Relaxed structures from a DFT study of one CO2 molecule in organosilicate glass (SiCOH) with one methyl group to three Si (modelled as Si30C10O55H30)

They can include metastable forms, forms that only their symmetry keeps from distorting, and reference structures, such as a clean host or a free molecule. Many lattices were held, and may come from another functional. Learned potentials proposed many of the starting structures, and made any amorphous part.

A cell of the film with one added CO2 (11 C, 30 H, 57 O and 30 Si atoms), relaxed in r2SCAN+rVV10:
128
Lattice="12.0529 -0.1665 0.149 -0.1665 11.8521 0.194 0.1479 0.1981 12.4905" pbc="T T T"
O 10.4 0.076 0.245
O 3.814 9.147 0.53
H 2.916 3.964 0.588
C 8.302 9.492 0.559
H 9.382 9.64 0.607
O 4.24 1.165 0.693
Si 2.659 1.544 0.767
Si 8.716 5.386 0.752
H 7.83 10.367 1.011
O 5.621 7.311 1.13
O 6.666 2.094 1.172
H 1.316 3.544 1.233
H 10.213 7.288 1.165
H 8.042 8.625 1.17
C 2.381 3.291 1.267
O 9.326 2.142 1.438
Si 10.13 0.764 1.682
Si 5.468 1.158 1.717
O 7.943 4.335 1.729
H 2.742 6.392 1.727
Si 4.397 8.21 1.728
O 1.91 0.507 1.802
C 9.691 6.547 1.777
Si 7.923 2.752 1.961
O 5.872 11.505 2.133
H 2.748 3.472 2.283
H 10.441 5.962 2.32
O 11.503 1.079 2.482
C 3.094 7.133 2.45
H 9.079 7.075 2.515
O 9.04 11.604 2.713
H 2.237 7.737 2.765
Si 0.746 0.453 2.929
O 5.007 9.134 2.926
H 11.671 7.75 3.132
O 4.929 1.705 3.157
H 3.477 6.594 3.324
Si 5.75 10.475 3.388
O 7.777 2.408 3.52
O 0.116 10.789 3.463
O 7.242 10.124 3.924
Si 8.611 10.965 4.13
C 11.665 7.894 4.215
O 1.254 1.163 4.282
H 0.569 7.703 4.456
Si 4.963 1.006 4.629
H 10.878 7.259 4.634
O 9.765 9.967 4.62
O 4.942 11.251 4.573
Si 11.366 9.651 4.65
O 8.557 0.338 4.982
Si 7.786 1.769 4.991
O 2.605 9.522 4.989
O 3.645 1.407 5.427
H 6.294 7.787 5.446
O 6.25 1.546 5.456
H 1.797 3.932 5.588
Si 2.042 1.481 5.667
C 2.712 8.583 5.674
O 8.544 2.822 5.927
H 7.001 6.243 5.949
H 5.243 6.462 5.991
C 6.202 6.962 6.161
O 11.834 9.938 6.175
C 1.53 3.13 6.283
O 2.797 7.618 6.33
H 0.445 3.152 6.43
O 1.721 0.355 6.786
H 11.933 6.686 7.024
H 2.002 3.337 7.249
Si 8.934 3.224 7.43
O 9.723 4.632 7.409
H 0.733 5.48 7.596
Si 11.326 10.1 7.697
C 0.032 6.293 7.803
Si 6.336 7.561 7.892
O 3.197 10.305 7.926
O 10.497 11.472 7.883
O 9.881 2.061 8.059
O 7.77 8.31 8.102
O 10.382 8.857 8.08
O 5.171 8.645 8.217
Si 1.919 11.255 8.218
O 8.106 0.077 8.286
O 7.577 3.329 8.301
H 3.656 4.683 8.312
Si 9.646 0.527 8.529
H 0.5 6.972 8.522
O 0.613 10.309 8.471
Si 10.491 5.481 8.586
O 6.216 6.308 8.929
Si 9.157 8.217 8.921
Si 4.464 9.924 8.879
O 5.439 11.217 8.899
H 3.116 6.186 9.068
O 9.523 6.662 9.146
O 2.437 0.28 9.347
C 3.593 5.22 9.265
Si 6.746 11.846 9.597
Si 7.163 3.009 9.839
O 10.698 4.456 9.821
H 2.95 4.642 9.936
Si 5.282 5.448 9.948
O 6.626 1.488 9.959
O 9.864 0.426 10.133
O 5.986 4.013 10.252
O 9.023 9.023 10.317
O 3.956 9.569 10.367
O 0.243 0.357 10.679
H 1.321 8.004 10.659
O 8.486 3.209 10.759
O 7.192 10.908 10.823
Si 1.835 0.259 10.853
Si 9.993 3.731 11.072
Si 10.917 0.861 11.275
O 6.638 8.409 11.262
Si 7.838 9.515 11.335
O 10.959 2.472 11.406
O 5.22 6.222 11.389
H 2.531 7.013 11.5
C 1.944 7.935 11.558
O 2.292 1.53 11.73
Si 3.026 9.418 11.689
O 2.095 10.751 11.801
Si 6.339 7.098 12.162
O 9.909 4.777 12.293
O 7.73 6.293 12.326
H 1.272 7.861 12.42

A cell of the film with one added CO2 (11 C, 30 H, 57 O and 30 Si atoms), relaxed in r2SCAN+rVV10:
128
Lattice="12.0529 -0.1665 0.149 -0.1665 11.8521 0.194 0.1479 0.1981 12.4905" pbc="T T T"
O 10.319 0.09 0.225
H 3.149 3.92 0.48
O 3.812 9.123 0.545
C 8.341 9.473 0.54
O 4.251 1.097 0.645
H 9.421 9.621 0.589
Si 2.688 1.55 0.743
Si 8.725 5.39 0.745
H 1.484 3.668 1.036
H 7.869 10.339 1.008
O 5.687 7.342 1.121
H 8.081 8.596 1.136
O 6.656 2.091 1.15
C 2.518 3.33 1.156
H 10.2 7.303 1.18
O 9.31 2.171 1.452
Si 10.095 0.779 1.668
Si 5.468 1.135 1.684
O 7.918 4.35 1.705
H 2.813 6.335 1.685
Si 4.428 8.187 1.728
O 1.933 0.583 1.841
C 9.69 6.55 1.785
Si 7.893 2.768 1.956
O 5.89 11.496 2.134
H 2.831 3.543 2.183
H 10.457 5.974 2.313
O 11.495 1.09 2.425
C 3.17 7.051 2.433
H 9.076 7.06 2.533
O 9.012 11.629 2.717
H 2.307 7.608 2.808
Si 0.731 0.499 2.923
O 5.017 9.12 2.928
O 4.896 1.697 3.106
H 11.7 7.767 3.13
H 3.593 6.479 3.265
O 0.523 4.657 3.368
Si 5.728 10.475 3.393
O 7.717 2.436 3.514
O 0.129 10.826 3.456
C 11.615 3.936 3.891
O 7.213 10.174 3.98
Si 8.594 11.008 4.147
C 11.705 7.938 4.208
O 1.157 1.231 4.301
O 10.65 3.401 4.271
H 0.637 7.822 4.444
O 4.837 11.24 4.527
Si 4.899 1.001 4.579
Si 11.361 9.688 4.635
O 9.76 10.011 4.615
H 10.961 7.276 4.663
O 8.56 0.396 4.987
Si 7.726 1.795 4.985
O 3.584 1.442 5.361
O 6.192 1.503 5.415
H 6.289 7.771 5.459
Si 1.994 1.491 5.675
H 1.774 3.948 5.729
O 8.387 2.873 5.958
H 6.895 6.179 5.952
H 5.157 6.519 6.002
C 6.149 6.951 6.171
O 11.839 9.975 6.155
C 1.491 3.111 6.374
H 0.405 3.132 6.521
O 1.73 0.329 6.77
H 11.979 6.635 7.035
Si 8.9 3.248 7.426
H 1.958 3.255 7.354
O 9.72 4.642 7.38
H 0.743 5.435 7.668
Si 11.317 10.102 7.674
C 0.044 6.26 7.83
Si 6.321 7.543 7.901
O 10.481 11.468 7.87
O 9.863 2.061 7.983
O 10.371 8.848 8.024
O 3.191 10.295 7.952
O 7.761 8.286 8.089
O 5.164 8.629 8.24
Si 1.907 11.236 8.217
O 8.089 0.087 8.277
O 7.606 3.379 8.38
H 3.654 4.614 8.382
Si 9.631 0.541 8.495
O 0.591 10.302 8.464
Si 10.478 5.47 8.579
H 0.488 6.951 8.552
O 6.206 6.286 8.936
Si 9.159 8.217 8.891
Si 4.458 9.911 8.897
O 5.435 11.203 8.927
H 3.102 6.129 9.115
O 9.532 6.667 9.139
O 2.394 0.272 9.349
C 3.596 5.174 9.322
Si 6.745 11.85 9.603
O 10.649 4.431 9.807
Si 7.175 3.009 9.898
O 6.622 1.491 9.965
H 2.97 4.603 10.015
Si 5.29 5.438 9.981
O 9.863 0.477 10.098
O 6.001 4.015 10.321
O 9.042 9.048 10.274
O 3.957 9.546 10.386
O 0.214 0.31 10.717
H 1.31 7.985 10.682
O 8.488 3.175 10.84
O 7.22 10.926 10.831
Si 1.811 0.231 10.862
Si 9.998 3.72 11.095
O 6.669 8.418 11.232
Si 10.9 0.864 11.268
Si 7.869 9.524 11.315
O 10.99 2.475 11.413
O 5.232 6.245 11.403
H 2.526 6.992 11.515
C 1.94 7.914 11.577
O 2.263 1.507 11.733
Si 3.024 9.397 11.705
O 2.093 10.73 11.81
Si 6.374 7.117 12.147
O 9.94 4.781 12.308
O 7.765 6.305 12.292
H 1.274 7.84 12.444

A cell of the film with one added CO2 (11 C, 30 H, 57 O and 30 Si atoms), relaxed in r2SCAN+rVV10:
128
Lattice="12.0529 -0.1665 0.149 -0.1665 11.8521 0.194 0.1479 0.1981 12.4905" pbc="T T T"
O 10.429 0.067 0.266
H 2.828 3.995 0.536
O 3.813 9.129 0.51
C 8.323 9.499 0.52
H 9.401 9.658 0.566
O 4.239 1.249 0.713
Si 2.643 1.571 0.752
Si 8.776 5.399 0.763
H 10.241 7.344 0.953
H 7.843 10.375 0.962
O 5.659 7.34 1.141
H 8.07 8.638 1.143
O 6.657 2.203 1.22
C 2.306 3.316 1.22
H 1.234 3.537 1.174
O 9.318 2.132 1.425
Si 10.132 0.765 1.692
Si 5.464 1.242 1.742
H 2.78 6.386 1.718
C 9.813 6.62 1.653
Si 4.411 8.22 1.72
O 1.907 0.531 1.794
O 8.066 4.378 1.821
Si 7.956 2.787 1.997
H 10.644 6.075 2.113
O 5.878 11.589 2.149
H 2.657 3.523 2.236
C 3.138 7.117 2.449
H 9.278 7.164 2.436
O 11.496 1.09 2.503
O 9.028 11.608 2.711
H 2.281 7.7 2.799
Si 0.75 0.47 2.928
O 4.988 9.193 2.891
O 4.921 1.771 3.187
H 11.748 7.711 3.189
H 3.55 6.568 3.302
Si 5.724 10.526 3.377
O 0.128 10.8 3.452
O 7.824 2.419 3.554
O 7.207 10.163 3.932
Si 8.605 10.957 4.122
O 10.615 4.146 4.155
O 1.277 1.164 4.282
C 11.756 7.914 4.261
C 9.745 4.88 4.423
H 0.693 7.827 4.506
O 4.872 11.28 4.549
Si 4.947 1.036 4.641
Si 11.367 9.665 4.636
O 9.757 9.933 4.57
O 8.891 5.637 4.673
H 11.019 7.263 4.741
O 8.588 0.321 4.994
Si 7.804 1.744 5.012
H 6.241 7.718 5.45
O 3.647 1.46 5.459
O 6.265 1.514 5.458
H 1.719 3.927 5.617
Si 2.035 1.487 5.68
H 6.737 6.095 5.948
O 8.546 2.789 5.972
H 5.032 6.57 6.051
C 6.061 6.922 6.18
O 11.81 10.003 6.156
C 1.471 3.114 6.307
H 0.383 3.103 6.437
O 1.732 0.336 6.777
H 11.971 6.651 7.032
H 1.926 3.326 7.28
O 9.753 4.6 7.415
Si 8.942 3.203 7.471
H 0.756 5.445 7.628
Si 11.318 10.096 7.686
C 0.058 6.265 7.817
Si 6.313 7.526 7.893
O 3.193 10.279 7.917
O 10.486 11.457 7.921
O 7.775 8.237 8.046
O 10.379 8.834 8.027
O 9.881 2.044 8.112
O 5.191 8.643 8.246
Si 1.918 11.227 8.206
O 8.096 0.072 8.296
O 7.587 3.34 8.336
H 3.647 4.62 8.385
H 0.515 6.95 8.539
O 0.606 10.287 8.456
Si 9.635 0.507 8.566
Si 10.51 5.461 8.594
Si 9.157 8.194 8.875
Si 4.459 9.921 8.871
O 5.416 11.23 8.886
O 6.198 6.289 8.952
H 3.095 6.132 9.124
O 9.546 6.649 9.142
O 2.43 0.253 9.337
C 3.588 5.175 9.327
Si 6.726 11.84 9.595
O 10.704 4.437 9.829
Si 7.17 2.999 9.87
O 6.626 1.48 9.972
H 2.961 4.6 10.016
Si 5.283 5.43 9.988
O 9.843 0.396 10.171
O 5.997 4.001 10.293
O 9.011 9.031 10.252
O 3.954 9.566 10.362
O 0.24 0.336 10.67
H 1.312 7.985 10.651
Si 1.833 0.237 10.843
O 8.497 3.185 10.786
O 7.156 10.88 10.809
Si 10.006 3.708 11.082
O 6.671 8.367 11.25
Si 10.922 0.839 11.287
Si 7.843 9.5 11.302
O 10.975 2.45 11.406
O 5.229 6.208 11.427
H 2.527 6.995 11.489
C 1.94 7.917 11.546
O 2.3 1.508 11.715
Si 3.021 9.402 11.677
O 2.085 10.73 11.797
Si 6.363 7.083 12.182
O 9.934 4.756 12.3
O 7.739 6.255 12.363
H 1.274 7.845 12.413

A cell of the film with one added CO2 (11 C, 30 H, 57 O and 30 Si atoms), relaxed in r2SCAN+rVV10:
128
Lattice="12.0529 -0.1665 0.149 -0.1665 11.8521 0.194 0.1479 0.1981 12.4905" pbc="T T T"
O 10.439 0.069 0.257
O 3.832 9.19 0.497
C 8.295 9.503 0.548
H 9.37 9.677 0.598
O 4.225 1.261 0.735
H 2.812 3.99 0.684
Si 2.625 1.548 0.76
Si 8.753 5.393 0.779
H 1.144 3.472 1.012
H 7.8 10.369 0.993
H 10.245 7.314 1.12
O 5.619 7.35 1.138
O 6.677 2.132 1.198
C 2.198 3.273 1.237
H 8.054 8.633 1.164
O 9.335 2.125 1.446
Si 10.143 0.752 1.69
Si 5.464 1.214 1.743
Si 4.387 8.253 1.707
O 1.904 0.482 1.786
O 8.027 4.344 1.793
H 2.772 6.388 1.754
C 9.753 6.574 1.758
Si 7.95 2.758 1.986
O 5.851 11.552 2.146
O 5.061 4.545 2.225
H 2.348 3.441 2.31
H 10.529 6 2.275
C 3.04 7.219 2.413
O 11.506 1.071 2.507
H 9.165 7.102 2.514
H 2.148 7.836 2.562
O 9.043 11.588 2.706
Si 0.757 0.445 2.933
O 4.98 9.175 2.912
O 4.94 1.742 3.2
H 11.735 7.716 3.179
C 4.694 4.49 3.331
H 3.322 6.816 3.391
Si 5.727 10.506 3.388
O 7.786 2.398 3.542
O 0.132 10.782 3.476
O 7.217 10.15 3.927
Si 8.613 10.95 4.122
O 1.295 1.166 4.269
C 11.751 7.896 4.255
O 4.315 4.457 4.438
H 0.696 7.813 4.48
O 9.758 9.925 4.585
O 4.896 11.26 4.573
Si 4.965 1.014 4.663
H 11.031 7.217 4.723
Si 11.366 9.643 4.653
O 8.595 0.322 4.985
Si 7.81 1.746 5.009
O 3.658 1.425 5.469
O 6.277 1.51 5.478
H 6.336 7.74 5.456
H 1.779 3.929 5.619
Si 2.047 1.484 5.675
O 8.564 2.8 5.946
H 6.903 6.14 5.975
H 5.174 6.515 6.004
C 6.172 6.931 6.176
O 11.811 9.971 6.173
C 1.506 3.118 6.301
H 0.419 3.127 6.435
O 1.716 0.336 6.767
H 11.974 6.669 7.041
H 1.966 3.316 7.275
Si 8.95 3.218 7.446
O 9.742 4.625 7.414
H 0.755 5.46 7.637
Si 11.329 10.099 7.703
C 0.056 6.28 7.825
Si 6.334 7.54 7.9
O 3.205 10.299 7.9
O 10.511 11.472 7.92
O 9.894 2.059 8.087
O 7.776 8.279 8.096
O 10.382 8.851 8.07
O 5.179 8.635 8.213
Si 1.926 11.237 8.198
O 8.118 0.074 8.286
O 7.593 3.333 8.314
H 3.654 4.646 8.361
O 0.622 10.291 8.467
Si 9.652 0.526 8.554
Si 10.506 5.473 8.594
H 0.51 6.961 8.552
Si 4.471 9.925 8.849
O 6.205 6.298 8.949
Si 9.163 8.207 8.916
O 5.446 11.22 8.863
H 3.099 6.143 9.127
O 9.541 6.656 9.153
O 2.44 0.273 9.322
C 3.594 5.184 9.313
Si 6.746 11.838 9.582
Si 7.176 3 9.849
O 10.708 4.447 9.828
O 6.637 1.478 9.956
H 2.968 4.597 9.994
Si 5.287 5.432 9.979
O 9.848 0.427 10.161
O 6 4.001 10.27
O 9.026 9.021 10.306
O 3.967 9.581 10.343
H 1.379 7.942 10.643
O 0.244 0.367 10.651
Si 1.835 0.245 10.825
O 8.497 3.198 10.772
O 7.171 10.883 10.804
Si 10.002 3.727 11.082
Si 10.926 0.861 11.282
O 6.657 8.376 11.259
Si 7.836 9.502 11.324
O 10.97 2.471 11.421
O 5.231 6.202 11.421
H 2.596 6.997 11.525
C 1.991 7.908 11.551
O 2.312 1.5 11.713
Si 3.037 9.419 11.66
O 2.07 10.725 11.762
Si 6.347 7.088 12.189
O 9.92 4.779 12.298
O 7.731 6.281 12.385
H 1.308 7.843 12.405

A cell of the film with one added CO2 (11 C, 30 H, 57 O and 30 Si atoms), relaxed in r2SCAN+rVV10:
128
Lattice="12.0529 -0.1665 0.149 -0.1665 11.8521 0.194 0.1479 0.1981 12.4905" pbc="T T T"
O 10.373 0.015 0.229
O 3.805 9.075 0.517
H 2.891 3.901 0.576
C 8.296 9.429 0.556
H 9.375 9.58 0.607
O 4.217 1.111 0.673
Si 8.719 5.327 0.733
Si 2.634 1.482 0.762
H 7.82 10.299 1.011
H 10.221 7.222 1.141
O 5.628 7.26 1.126
O 6.645 2.046 1.151
H 1.289 3.482 1.217
H 8.038 8.557 1.163
C 2.355 3.23 1.256
O 9.306 2.082 1.418
Si 10.112 0.706 1.665
Si 5.448 1.108 1.695
O 7.936 4.28 1.707
H 2.75 6.319 1.719
Si 4.393 8.148 1.719
O 1.901 0.447 1.811
C 9.702 6.482 1.756
Si 7.905 2.697 1.94
O 5.854 11.456 2.115
H 2.718 3.415 2.272
H 10.454 5.895 2.292
C 3.1 7.061 2.443
O 11.49 1.026 2.456
H 9.096 7.01 2.498
O 9.028 11.55 2.708
H 2.239 7.657 2.762
Si 0.722 0.397 2.922
O 4.987 9.086 2.915
O 4.908 1.659 3.134
H 11.645 7.701 3.119
H 3.49 6.522 3.313
Si 5.729 10.429 3.372
O 7.756 2.355 3.499
O 0.082 10.735 3.452
O 7.219 10.078 3.912
Si 8.59 10.916 4.124
C 11.638 7.841 4.202
O 1.211 1.106 4.284
H 0.543 7.652 4.443
Si 4.937 0.963 4.607
H 10.852 7.202 4.619
Si 11.339 9.596 4.643
O 9.738 9.917 4.625
O 4.919 11.207 4.553
O 8.531 0.292 4.972
Si 7.76 1.724 4.974
O 2.569 9.531 4.988
O 3.616 1.365 5.397
O 6.223 1.505 5.436
H 6.293 7.723 5.444
H 1.741 3.871 5.589
C 2.695 8.573 5.643
Si 2.015 1.424 5.659
O 8.514 2.78 5.91
H 7 6.179 5.945
H 5.242 6.398 5.988
C 6.201 6.898 6.158
O 11.819 9.878 6.165
C 1.497 3.066 6.288
O 2.798 7.589 6.267
H 0.413 3.074 6.454
O 1.717 0.292 6.777
H 11.923 6.635 7.012
H 1.983 3.277 7.245
Si 8.918 3.172 7.412
O 9.713 4.576 7.395
H 0.726 5.424 7.572
Si 11.317 10.04 7.688
C 0.026 6.235 7.787
Si 6.331 7.498 7.888
O 3.191 10.247 7.922
O 10.49 11.414 7.873
O 9.863 2 8.027
O 7.765 8.246 8.104
O 10.374 8.797 8.075
O 5.167 8.587 8.202
Si 1.911 11.194 8.212
O 7.568 3.279 8.294
H 3.654 4.59 8.331
Si 9.632 0.47 8.509
H 0.495 6.91 8.51
O 0.605 10.246 8.46
O 7.928 11.864 8.465
Si 10.487 5.42 8.573
O 6.204 6.248 8.928
Si 9.154 8.154 8.919
Si 4.457 9.859 8.873
O 5.429 11.154 8.904
H 3.104 6.098 9.072
O 9.523 6.599 9.143
O 2.419 0.22 9.343
C 3.59 5.138 9.277
Si 6.742 11.784 9.59
Si 7.164 2.949 9.833
O 10.701 4.388 9.801
O 6.626 1.429 9.947
H 2.954 4.563 9.957
Si 5.279 5.385 9.953
O 9.849 0.379 10.114
O 5.994 3.956 10.26
O 9.021 8.96 10.315
O 3.944 9.489 10.356
O 0.22 0.269 10.671
O 8.493 3.14 10.746
H 1.301 7.932 10.659
Si 1.814 0.186 10.847
O 7.195 10.851 10.817
Si 9.999 3.665 11.056
Si 10.903 0.796 11.26
O 6.632 8.354 11.253
Si 7.836 9.456 11.33
O 10.966 2.407 11.392
O 5.217 6.164 11.39
H 2.514 6.94 11.494
C 1.929 7.863 11.554
O 2.251 1.458 11.732
Si 3.015 9.345 11.679
O 2.087 10.68 11.79
Si 6.34 7.044 12.156
O 9.911 4.716 12.274
O 7.735 6.243 12.311
H 1.263 7.793 12.42

A cell of the film with one added CO2 (11 C, 30 H, 57 O and 30 Si atoms), relaxed in r2SCAN+rVV10:
128
Lattice="12.0529 -0.1665 0.149 -0.1665 11.8521 0.194 0.1479 0.1981 12.4905" pbc="T T T"
O 10.421 0.12 0.263
H 2.854 4.013 0.418
C 8.463 9.475 0.495
H 9.534 9.679 0.511
O 3.757 9.199 0.606
O 4.21 1.241 0.671
Si 2.623 1.603 0.692
Si 8.785 5.431 0.791
H 7.964 10.294 1.018
C 2.333 3.362 1.129
H 1.267 3.613 1.11
O 5.735 7.498 1.121
H 8.276 8.561 1.061
O 6.644 2.166 1.161
H 10.353 7.261 1.262
O 9.298 2.193 1.404
O 1.854 0.598 1.746
Si 10.1 0.822 1.683
Si 5.432 1.244 1.701
O 7.949 4.393 1.73
H 2.914 6.351 1.657
Si 4.443 8.27 1.75
C 9.792 6.531 1.854
Si 7.907 2.809 1.951
H 2.718 3.579 2.13
O 5.814 11.587 2.146
H 10.511 5.91 2.399
C 3.27 7.036 2.432
O 11.452 1.154 2.513
H 9.189 7.071 2.59
O 8.973 11.679 2.698
Si 0.715 0.517 2.895
H 2.404 7.531 2.882
O 4.956 9.218 2.974
O 4.901 1.829 3.13
H 3.78 6.449 3.202
H 11.79 7.746 3.217
Si 5.667 10.582 3.418
O 0.081 10.843 3.389
O 7.777 2.466 3.513
O 0.914 5.081 3.783
O 7.156 10.262 3.983
Si 8.566 11.045 4.126
O 1.259 1.171 4.264
C 11.761 7.987 4.281
O 9.715 10.005 4.547
Si 4.903 1.142 4.606
C 1.696 5.42 4.583
H 0.708 7.989 4.551
Si 11.326 9.738 4.604
O 4.795 11.375 4.554
H 11.065 7.298 4.77
O 8.576 0.421 4.992
Si 7.77 1.837 4.99
O 6.227 1.598 5.426
O 3.604 1.651 5.389
O 2.473 5.753 5.39
H 6.209 7.723 5.489
Si 2.014 1.44 5.678
H 0.734 3.551 5.839
O 8.487 2.898 5.949
H 6.803 6.118 5.953
H 5.077 6.5 6.095
O 11.779 10.126 6.107
C 6.087 6.907 6.209
C 1.229 2.867 6.531
O 1.928 0.16 6.655
H 12.014 6.645 7.031
H 1.945 3.423 7.142
H 0.446 2.483 7.197
Si 8.922 3.272 7.45
O 9.729 4.672 7.43
H 0.779 5.435 7.648
Si 11.327 10.143 7.651
C 0.089 6.265 7.821
Si 6.366 7.503 7.922
O 10.391 8.869 7.945
O 9.869 2.088 8.039
O 7.821 8.229 8.025
O 3.237 10.173 8.024
O 10.525 11.507 7.96
Si 1.973 11.154 8.183
O 8.11 0.095 8.305
O 5.253 8.605 8.331
O 7.593 3.382 8.363
H 3.688 4.667 8.446
O 0.625 10.265 8.403
H 0.554 6.951 8.535
Si 9.642 0.568 8.555
Si 10.529 5.497 8.604
Si 9.204 8.239 8.848
O 6.289 6.267 8.983
Si 4.522 9.876 8.966
O 5.456 11.203 8.96
H 3.176 6.205 9.157
O 9.618 6.715 9.177
O 2.402 0.259 9.281
C 3.643 5.239 9.379
Si 6.762 11.868 9.63
O 10.715 4.466 9.835
Si 7.196 3.03 9.899
O 6.641 1.513 9.979
Si 5.344 5.463 10.037
H 2.999 4.693 10.076
O 9.843 0.516 10.162
O 9.07 9.133 10.19
O 6.029 4.024 10.362
O 4.033 9.542 10.466
O 0.224 0.352 10.656
H 1.357 7.972 10.682
Si 1.821 0.25 10.796
O 8.528 3.212 10.81
O 7.242 10.963 10.869
Si 10.032 3.754 11.106
O 6.746 8.443 11.209
Si 10.931 0.899 11.289
Si 7.934 9.561 11.289
O 11.019 2.508 11.435
O 5.309 6.276 11.458
H 2.56 7.011 11.565
C 1.962 7.926 11.595
O 2.294 1.528 11.653
Si 3.025 9.424 11.729
O 2.079 10.748 11.754
Si 6.437 7.188 12.178
O 9.957 4.814 12.316
O 7.83 6.394 12.374
H 1.273 7.858 12.444

A cell of the film with one added CO2 (11 C, 30 H, 57 O and 30 Si atoms), relaxed in r2SCAN+rVV10:
128
Lattice="11.9381 -0.1924 -0.2767 -0.1928 12.2302 -0.2485 -0.2786 -0.251 11.684" pbc="T T T"
Si 3.564 7.661 -0.203
C 9.128 9.715 -0.22
O 3.016 9.182 -0.097
O 5.824 3.085 0.001
O 1.315 11.146 -0.017
O 3.384 4.151 0.063
O 0.792 4.547 0.109
O 2.405 6.606 0.176
Si 7.428 10.219 0.239
Si 4.259 2.809 0.315
H -0.01 1.532 0.381
Si 2.211 5.074 0.705
O 10.345 5.06 0.698
H 9.768 9.744 0.664
O 7.748 4.675 0.83
O 4.817 7.409 0.767
O 7.412 11.646 1.042
H 1.456 2.032 1.229
O 6.796 9.112 1.25
C 0.571 1.395 1.297
Si 0.871 11.887 1.35
H 9.481 2.183 1.708
Si 9.129 4.625 1.686
O 11.595 10.807 1.707
O 4.15 2.471 1.921
H -0.174 7.815 1.945
Si 5.78 8.036 1.88
H -0.025 1.753 2.143
H 1.46 8.403 2.303
C 9.456 2.988 2.451
C 2.22 5.007 2.544
O 6.613 6.837 2.538
O 2.07 11.867 2.48
Si 6.862 -0.116 2.638
O 6.484 1.443 2.556
O 5.285 11.287 2.626
C 0.446 8.303 2.706
H 2.077 3.981 2.899
H 3.175 5.371 2.941
O 8.979 5.745 2.869
Si 11.693 9.737 2.93
H 10.42 2.998 2.971
H 1.421 5.628 2.959
O 4.857 8.718 3.027
Si 5.24 2.325 3.095
H 8.686 2.732 3.185
O 5.855 3.757 3.54
O 10.175 9.589 3.466
Si 7.769 6.524 3.609
H 0.503 7.65 3.585
Si 4.856 10.167 3.725
O 7.617 11.863 3.685
Si 2.098 11.418 4.043
O 8.319 7.886 4.26
O 3.389 10.475 4.299
O 4.575 1.662 4.415
O 0.725 10.613 4.356
O 11.049 0.727 4.718
Si 9.396 8.982 4.733
O 7.115 5.657 4.811
O 5.97 10.204 4.915
Si 6.252 4.316 5.006
Si 7.322 11.101 5.082
H 10.207 5.239 5.164
O 2.413 0.469 5.293
O 8.596 10.19 5.452
Si 3.726 1.304 5.745
O 10.473 8.35 5.736
C 11.23 0.286 5.786
O 7.187 3.201 5.774
O 4.873 4.619 5.817
C 10.144 5.529 6.218
O 7.276 -0.074 6.527
O 3.291 2.644 6.544
H 9.086 5.632 6.483
O 0.708 7.102 6.463
Si 11.049 7.087 6.562
O 4.641 0.381 6.711
H 10.556 4.71 6.818
O 11.399 -0.146 6.858
Si 3.732 4.163 6.888
O 2.4 5.085 6.858
H 7.422 9.03 7.272
Si 7.402 3.068 7.384
Si 1.878 6.519 7.422
Si 6.057 0.393 7.495
O 3.173 7.502 7.46
O 6.382 1.919 7.934
O 7.001 4.528 7.947
O 8.885 2.74 7.951
O 10.939 7.488 8.141
H 8.497 10.051 8.236
O 5.607 6.684 8.277
C 7.635 9.38 8.285
H 2.185 9.674 8.323
O 4.401 4.314 8.368
O 5.799 11.641 8.519
Si 4.353 7.679 8.559
O 4.841 9.204 8.562
Si 5.755 5.145 8.762
H 1.172 11.04 8.785
O 1.219 6.428 8.918
H 7.925 8.498 8.865
Si 6.116 10.115 9.014
C 2.016 10.417 9.107
H 2.9 11.055 9.159
H 8.735 0.158 9.457
H 10.48 0.453 9.454
Si 9.164 2.538 9.572
Si -0.028 7.225 9.636
C 9.53 0.769 9.898
H 3.665 1.41 9.896
O 10.363 3.521 10.05
O 3.771 7.178 9.969
O 6.088 5.009 10.334
O 11.102 6.044 10.335
O 7.805 2.967 10.358
O 0.418 8.533 10.47
O 6.17 10.133 10.635
Si 1.556 9.684 10.729
H 9.303 10.119 10.713
C 3.435 1.165 10.94
H 9.55 0.559 10.972
H 2.366 0.952 11.006
Si 10.99 4.612 11.072
H 8.858 8.442 11.07
H 3.987 0.254 11.199
Si 6.732 3.808 11.228
